Relaxed structures: I41/amd Sn(110) on C2/c Cu6Sn5(001)

6 cells of Sn(110) on 2 of Cu6Sn5(001), with [001] along [1-10]; the film is strained by +3.1% and −2.6% in the plane and +0.2% along its normal. The learned potential PET-MAD placed the film on the substrate, for up to three pairs of terminations. DFT then relaxed up to 6 Å on each side of the interface, with the rest of the substrate held and the rest of the film rigid, and the same atoms of each slab alone.

The interface (Cu36Sn66), relaxed in r2SCAN+rVV10:
102
Lattice="6.56 0 0 -1.4232 12.0727 0 0 0 40.32" pbc="T T F"
Sn 1.587 3.799 7.43
Sn 4.156 9.835 7.43
Sn 4.803 4.57 7.799
Sn 0.812 10.607 7.799
Cu 1.847 1.244 7.888
Cu 4.415 7.28 7.888
Cu 2.464 5.966 8.688
Cu 5.032 12.002 8.688
Sn 4.262 1.528 8.809
Sn 0.27 7.565 8.809
Cu 0.397 4.874 9.62
Cu 2.966 10.91 9.62
Sn 0.672 2.216 10.032
Sn 3.241 8.252 10.032
Cu 2.182 0.039 10.075
Cu 4.751 6.075 10.075
Cu 4.99 3.558 10.475
Cu 0.998 9.594 10.475
Sn 2.64 4.69 11.046
Sn 5.208 10.727 11.046
Cu 3.126 2.066 11.354
Cu -0.866 8.103 11.354
Sn -0.385 5.513 12.167
Sn 2.183 11.55 12.167
Cu 1.225 0.81 12.418
Cu 3.793 6.846 12.418
Sn 5.414 2.176 12.705
Sn 1.422 8.213 12.705
Cu 1.909 5.568 13.474
Cu 4.477 11.604 13.474
Sn 2.382 2.922 13.801
Sn 4.95 8.958 13.801
Cu 0.005 4.127 14.391
Cu 2.574 10.164 14.391
Cu 0.27 1.588 14.846
Sn 4.279 5.446 14.846
Cu 2.839 7.624 14.846
Sn 0.288 11.482 14.846
Cu 4.597 2.826 15.301
Cu 0.606 8.862 15.301
Sn 4.759 0.185 15.868
Sn 0.773 6.217 15.9
Cu 2.523 1.657 16.21
Cu 5.097 7.695 16.201
Sn 0.276 3.12 16.983
Sn 2.843 9.134 16.975
Cu 0.594 0.412 17.232
Cu 3.173 6.439 17.234
Sn 3.472 3.738 17.558
Sn -0.495 9.79 17.562
Cu 1.238 5.237 18.341
Cu 3.826 11.245 18.265
Sn 2.978 0.586 18.605
Sn 5.551 6.676 18.616
Cu 5.669 4.047 19.242
Cu 1.727 10.06 19.171
Sn 6.031 1.419 19.605
Cu 3.475 5.274 19.672
Sn 2.059 7.471 19.743
Cu -0.46 11.266 19.763
Cu -0.238 8.771 20.064
Cu 3.778 2.689 20.19
Sn 1.357 3.877 20.643
Sn 3.926 10.01 20.674
Cu 1.835 1.316 20.862
Cu 4.542 7.237 20.976
Sn 4.884 4.692 21.936
Sn 3.829 0.458 22.272
Sn 0.278 0.066 22.477
Sn 0.195 8.238 22.575
Sn 3.204 8.219 22.97
Sn 2.107 4.472 23.336
Sn 4.62 2.377 24.373
Sn 1.503 10.467 24.378
Sn -0.269 6.062 24.464
Sn 1.038 2.124 24.667
Sn 4.847 10.182 24.667
Sn 3.386 6.376 25.195
Sn 5.223 0.236 26.648
Sn 2.133 0.231 26.697
Sn -0.929 8.202 26.737
Sn 1.998 8.431 26.723
Sn 4.054 4.046 26.805
Sn 0.62 4.241 26.756
Sn 2.889 2.248 28.793
Sn 6.169 2.248 28.793
Sn 1.322 6.272 28.793
Sn 4.602 6.272 28.793
Sn -0.246 10.297 28.793
Sn 3.034 10.297 28.793
Sn 0.399 0.238 30.931
Sn 3.679 0.238 30.931
Sn 2.111 4.263 30.931
Sn 5.391 4.263 30.931
Sn 0.544 8.287 30.931
Sn 3.824 8.287 30.931
Sn 1.257 2.247 32.932
Sn 4.537 2.247 32.932
Sn -0.31 6.271 32.932
Sn 2.97 6.271 32.932
Sn 1.402 10.295 32.932
Sn 4.682 10.295 32.932

The strained slab of I41/amd Sn(110) alone (Sn36), relaxed in r2SCAN+rVV10:
36
Lattice="6.56 0 0 -1.4232 12.0727 0 0 0 24" pbc="T T F"
Sn 2.772 3.783 6.846
Sn 6.052 3.782 6.845
Sn 1.203 7.808 6.844
Sn 4.483 7.806 6.847
Sn -0.366 11.832 6.847
Sn 2.911 11.831 6.847
Sn 1.218 2.02 8.761
Sn 4.498 2.02 8.761
Sn -0.35 6.044 8.759
Sn 2.926 6.044 8.759
Sn 1.357 10.067 8.761
Sn 4.637 10.069 8.76
Sn 2.494 0.084 10.94
Sn 5.774 0.084 10.94
Sn 0.923 4.109 10.94
Sn 4.201 4.11 10.939
Sn -0.643 8.133 10.939
Sn 2.64 8.133 10.94
Sn 2.856 2.279 12.989
Sn 6.136 2.279 12.989
Sn 1.288 6.303 12.989
Sn 4.568 6.303 12.989
Sn -0.28 10.327 12.989
Sn 3.001 10.327 12.989
Sn 0.366 0.269 15.126
Sn 3.646 0.269 15.126
Sn 2.078 4.293 15.126
Sn 5.358 4.293 15.126
Sn 0.51 8.317 15.126
Sn 3.79 8.317 15.126
Sn 1.224 2.277 17.127
Sn 4.504 2.277 17.127
Sn -0.344 6.301 17.127
Sn 2.936 6.301 17.127
Sn 1.369 10.326 17.127
Sn 4.649 10.326 17.127

The interface (Cu36Sn66), relaxed in r2SCAN+rVV10:
102
Lattice="6.56 0 0 -1.4232 12.0727 0 0 0 40.32" pbc="T T F"
Sn 4.397 1.266 7.386
Sn 0.406 7.302 7.386
Cu 0.328 4.803 8.012
Cu 2.897 10.84 8.012
Sn 0.758 2.23 8.232
Sn 3.326 8.266 8.232
Cu 2.195 0.068 8.337
Cu 4.763 6.104 8.337
Cu 4.937 3.542 8.697
Cu 0.946 9.578 8.697
Sn 2.634 4.811 9.116
Sn 5.202 10.848 9.116
Cu 3.103 2.123 9.661
Cu -0.889 8.159 9.661
Sn -0.434 5.542 10.469
Sn 2.135 11.579 10.469
Cu 1.204 0.843 10.69
Cu 3.773 6.88 10.69
Sn 5.445 2.159 10.902
Sn 1.453 8.196 10.902
Cu 1.907 5.558 11.688
Cu 4.475 11.595 11.688
Sn 2.377 2.969 12.038
Sn 4.946 9.005 12.038
Cu 0.005 4.127 12.628
Cu 2.574 10.164 12.628
Cu 0.27 1.588 13.083
Sn 4.279 5.446 13.083
Cu 2.839 7.624 13.083
Sn 0.288 11.482 13.083
Cu 4.597 2.826 13.538
Cu 0.606 8.862 13.538
Sn 4.776 0.167 14.128
Sn 0.785 6.204 14.128
Cu 2.527 1.638 14.455
Cu 5.095 7.674 14.455
Sn 0.283 3.122 15.224
Sn 2.852 9.158 15.224
Cu 0.612 0.405 15.511
Cu 3.181 6.441 15.511
Sn 3.494 3.742 15.768
Sn -0.491 9.766 15.804
Cu 1.256 5.224 16.533
Cu 3.832 11.236 16.572
Sn 3.002 0.596 16.872
Sn 5.586 6.674 16.874
Cu 5.718 4.027 17.428
Cu 1.74 10.062 17.495
Sn 6.049 1.399 17.941
Cu 3.523 5.264 17.908
Sn 2.077 7.458 17.926
Cu -0.494 11.272 17.963
Cu 3.776 2.701 18.328
Cu -0.198 8.744 18.402
Sn 1.417 3.865 18.837
Sn 3.957 9.923 18.993
Cu 1.848 1.238 19.245
Cu 4.453 7.311 19.235
Sn 4.854 4.577 20.123
Sn 0.936 10.71 20.174
Cu 2.567 6.151 20.258
Cu 6.532 0.017 20.373
Sn 4.104 1.382 20.617
Sn 0.105 7.254 20.646
Cu 0.757 4.689 21.131
Cu 3.248 10.749 21.429
Sn 1.39 2.198 21.773
Sn 2.662 8.212 22.113
Sn -1.047 9.542 22.295
Sn 3.075 5.05 22.65
Sn 5.678 0.719 22.999
Sn -0.441 5.194 23.283
Sn 2.47 10.849 24.345
Sn 4.532 7.384 24.604
Sn 2.347 2.881 24.696
Sn 1.212 7.245 24.745
Sn -0.384 11.159 24.691
Sn 5.437 2.95 24.971
Sn 1.747 5.063 26.741
Sn 3.578 0.885 26.755
Sn 0.205 1.029 26.812
Sn 4.781 5.197 26.839
Sn -0.039 9.124 26.782
Sn 3.307 9.193 26.758
Sn 0.884 3.062 28.858
Sn 4.164 3.062 28.858
Sn -0.684 7.086 28.858
Sn 2.596 7.086 28.858
Sn 1.029 11.11 28.858
Sn 4.309 11.11 28.858
Sn 1.674 1.052 30.995
Sn 4.954 1.052 30.995
Sn 0.106 5.077 30.995
Sn 3.386 5.077 30.995
Sn 1.818 9.101 30.995
Sn 5.098 9.101 30.995
Sn 2.532 3.06 32.996
Sn 5.812 3.06 32.996
Sn 0.964 7.085 32.996
Sn 4.244 7.085 32.996
Sn -0.603 11.109 32.996
Sn 2.677 11.109 32.996

The interface (Cu36Sn66), relaxed in r2SCAN+rVV10:
102
Lattice="6.56 0 0 -1.4232 12.0727 0 0 0 38.4" pbc="T T F"
Sn 4.17 1.441 6.507
Sn 0.178 7.477 6.507
Cu 6.415 0.147 6.566
Cu 2.423 6.183 6.566
Cu 0.403 4.924 7.272
Cu 2.971 10.961 7.272
Sn 0.806 2.334 7.531
Sn 3.375 8.371 7.531
Cu 2.165 0.054 7.594
Cu 4.733 6.09 7.594
Cu 5.015 3.541 7.981
Cu 1.023 9.578 7.981
Sn 2.697 4.676 8.611
Sn 5.266 10.712 8.611
Cu 3.143 2.069 8.967
Cu -0.849 8.105 8.967
Sn -0.437 5.519 9.738
Sn 2.131 11.555 9.738
Cu 1.203 0.836 9.986
Cu 3.772 6.873 9.986
Sn 5.463 2.166 10.219
Sn 1.472 8.202 10.219
Cu 1.897 5.558 11.027
Cu 4.466 11.594 11.027
Sn 2.382 2.922 11.355
Sn 4.95 8.958 11.355
Cu 0.005 4.127 11.945
Cu 2.574 10.164 11.945
Cu 0.27 1.588 12.4
Sn 4.279 5.446 12.4
Cu 2.839 7.624 12.4
Sn 0.288 11.482 12.4
Cu 4.597 2.826 12.856
Cu 0.606 8.862 12.856
Sn 4.776 0.167 13.446
Sn 0.785 6.204 13.446
Cu 2.527 1.638 13.773
Cu 5.095 7.674 13.773
Sn 0.283 3.122 14.541
Sn 2.852 9.158 14.541
Cu 0.618 0.396 14.801
Cu 3.18 6.427 14.816
Sn 3.504 3.713 15.128
Sn -0.498 9.77 15.097
Cu 1.259 5.202 15.866
Cu 3.841 11.248 15.862
Sn 3.02 0.628 16.189
Sn 5.571 6.672 16.2
Cu 5.758 4.046 16.805
Cu 1.765 10.056 16.776
Sn 6.108 1.409 17.203
Cu 3.502 5.279 17.237
Sn 2.021 7.432 17.228
Cu -0.442 11.291 17.233
Cu 3.805 2.716 17.705
Cu -0.224 8.764 17.655
Sn 1.421 3.931 18.318
Sn 3.977 9.974 18.291
Cu 1.879 1.299 18.591
Cu 4.421 7.339 18.569
Sn 4.873 4.6 19.41
Sn 1.033 10.627 19.412
Cu 2.502 6.153 19.594
Cu -1.343 11.952 19.613
Sn 4.267 1.068 19.727
Sn 0.03 7.509 20.044
Sn 2.775 8.516 20.957
Sn 0.802 4.742 21.21
Sn 1.558 1.677 21.262
Sn 5.265 10.093 21.623
Sn 3.68 5.624 22.01
Sn 5.357 1.728 22.274
Sn 5.475 7.532 23.427
Sn 3.08 3.231 23.616
Sn 3.211 11.321 23.576
Sn 0.31 11.617 23.582
Sn 1.864 7.664 23.813
Sn 0.109 3.753 24.054
Sn 4.08 9.343 25.604
Sn 0.634 1.34 25.742
Sn 2.316 5.432 25.748
Sn 4.081 1.335 25.779
Sn 5.301 5.604 25.826
Sn 0.571 9.558 25.8
Sn 1.571 3.387 27.82
Sn 4.851 3.387 27.82
Sn 0.004 7.412 27.82
Sn 3.284 7.412 27.82
Sn 1.716 11.436 27.82
Sn 4.996 11.436 27.82
Sn 2.361 1.378 29.958
Sn 5.641 1.378 29.958
Sn 0.793 5.402 29.958
Sn 4.073 5.402 29.958
Sn -0.774 9.426 29.958
Sn 2.505 9.426 29.958
Sn -0.061 3.386 31.959
Sn 3.219 3.386 31.959
Sn 1.651 7.41 31.959
Sn 4.931 7.41 31.959
Sn 0.084 11.434 31.959
Sn 3.364 11.434 31.959
